Relaxed structures: C2/m As2Te3(001) on P42/mnm GeO2(100)

3 cells of As2Te3(001) on 7 of GeO2(100), with [130] along [02-1]; the film is strained by +3.1% and −2.8% in the plane and −0.6% along its normal. The learned potential PET-MAD placed the film on the substrate, for up to three pairs of terminations. DFT then relaxed up to 6 Å on each side of the interface, with the rest of the substrate held and the rest of the film rigid, and the same atoms of each slab alone.

The strained slab of C2/m As2Te3(001) alone (36 As and 54 Te atoms), relaxed in r2SCAN+rVV10:
90
Lattice="2.8753 8.7991 0 -8.6258 4.3996 0 0 0 43.2" pbc="T T F"
As -2.708 3.596 7.479
As 1.124 5.061 7.481
As -3.667 10.928 7.482
Te -1.795 1.306 8.276
Te -6.588 7.171 8.277
Te -2.755 8.639 8.28
Te -4.992 3.8 8.959
Te -1.16 5.267 8.96
Te -5.952 11.131 8.96
As -0.115 2.748 10.227
As -4.909 8.612 10.228
As -1.071 10.08 10.227
Te -7.81 4.862 11.364
Te -3.976 6.328 11.365
Te -0.143 7.795 11.365
Te -2.398 2.948 11.949
Te 1.433 4.414 11.949
Te -3.356 10.28 11.946
As -6.232 6.516 13.077
As -2.398 7.983 13.077
As 1.436 9.449 13.077
Te -5.233 4.03 14.536
Te -1.4 5.496 14.536
Te -6.192 11.362 14.536
Te 0.164 2.167 14.999
Te -4.628 8.033 14.999
Te -0.795 9.5 14.999
As -7.545 4.316 16.002
As -3.711 5.783 16.002
As 0.122 7.249 16.002
As -2.3 2.742 17.262
As -7.092 8.608 17.262
As -3.258 10.075 17.262
Te -6.189 6.356 18.286
Te -2.355 7.823 18.286
Te 1.478 9.289 18.286
Te -4.622 3.031 18.724
Te -0.789 4.498 18.724
Te -5.581 10.364 18.724
As 0.218 2.025 20.191
As -4.574 7.891 20.191
As -0.74 9.358 20.191
Te -7.471 4.103 21.31
Te -3.637 5.57 21.31
Te 0.196 7.036 21.31
Te -2.073 2.235 21.901
Te -6.865 8.101 21.901
Te -3.032 9.568 21.901
As -5.914 5.787 23.007
As -2.08 7.253 23.007
As 1.753 8.72 23.007
Te -4.916 3.3 24.466
Te -1.082 4.767 24.466
Te -5.874 10.633 24.466
Te -8.144 5.838 24.93
Te -4.311 7.304 24.93
Te -0.477 8.771 24.93
As -3.393 5.053 25.932
As 0.44 6.52 25.932
As -4.352 12.386 25.932
As -1.982 2.013 27.193
As -6.774 7.879 27.193
As -2.941 9.345 27.193
Te -5.871 5.627 28.216
Te -2.038 7.093 28.216
Te 1.796 8.56 28.216
Te -4.304 2.302 28.655
Te -0.471 3.768 28.655
Te -5.263 9.635 28.655
As -8.09 5.695 30.121
As -4.256 7.162 30.121
As -0.423 8.628 30.121
Te -3.29 4.852 31.229
Te 0.544 6.318 31.229
Te -4.248 12.184 31.229
Te -1.735 1.46 31.861
Te -6.527 7.326 31.861
Te -2.694 8.793 31.861
As -5.567 5.026 32.978
As -1.733 6.493 32.978
As 2.1 7.959 32.978
Te -4.532 2.5 34.316
Te -0.698 3.966 34.316
Te -5.49 9.832 34.316
Te -7.734 5.013 34.934
Te -3.9 6.479 34.934
Te -0.067 7.946 34.934
As -2.988 4.191 35.749
As 0.846 5.657 35.749
As -3.946 11.523 35.749
